Relaxed point defects in Lu2C3N6 (C2/m)

Each is one defect in a periodic cell, named by the atoms that it adds and removes. Nearby atoms may have rearranged, and its site needn't be the most stable one. Unless it was free, the lattice is the bulk crystal's, which may come from another functional.

One interstitial He atom (C15HeLu10N30), relaxed in r2SCAN with the lattice free:
56
Lattice="-8.2292 0 4.9068 7.2653 -5.4817 5.0152 22.7598 0 5.1236" pbc="T T T"
N 2.481 0 1.383
C 2.058 0 2.53
C 5.148 -2.226 2.554
C 8.277 0 2.581
N -4.596 0 3.623
N 5.411 -2.241 3.747
N 1.635 0 3.678
N 7.841 0 3.723
N 14.024 0 3.764
Lu 4.144 -3.694 5.028
Lu 1.05 -1.793 5.006
Lu 7.236 -1.788 5.049
He -2.057 0 4.99
Lu 10.33 -3.688 5.07
Lu 13.437 -1.79 5.092
N -0.234 -3.228 6.288
N 5.969 -3.241 6.329
N -3.344 -2.262 6.269
N 2.873 -2.249 6.308
N 0.482 0 6.344
N 12.15 -3.22 6.378
N 18.367 -3.232 6.416
N 15.261 -2.253 6.396
N 9.06 -2.242 6.353
N 21.463 -2.241 6.438
N 6.636 0 6.374
N 12.851 0 6.421
N 19.033 0 6.461
C 0.022 -3.257 7.482
C 6.232 -3.257 7.522
C 3.129 -2.225 7.502
C 9.323 -2.216 7.546
C 6.216 0 7.523
C 12.414 -3.256 7.57
C 18.623 -3.257 7.61
C 15.517 -2.225 7.59
C 21.726 -2.225 7.63
C 12.43 0 7.569
C 18.597 0 7.604
C 24.817 -3.266 7.654
N 0.278 -3.232 8.675
N 6.495 -3.221 8.714
N 3.385 -2.253 8.695
N 9.585 -2.242 8.738
N 12.009 0 8.717
N 12.677 -3.24 8.762
N 18.879 -3.229 8.804
N 25.08 -3.239 8.846
N 21.989 -2.261 8.822
N 15.773 -2.25 8.784
Lu 8.315 -3.689 10.021
Lu 11.409 -1.788 10.043
Lu 14.501 -3.694 10.064
Lu 20.703 -3.692 10.108
Lu 17.595 -1.793 10.085
N 16.325 -3.239 11.368
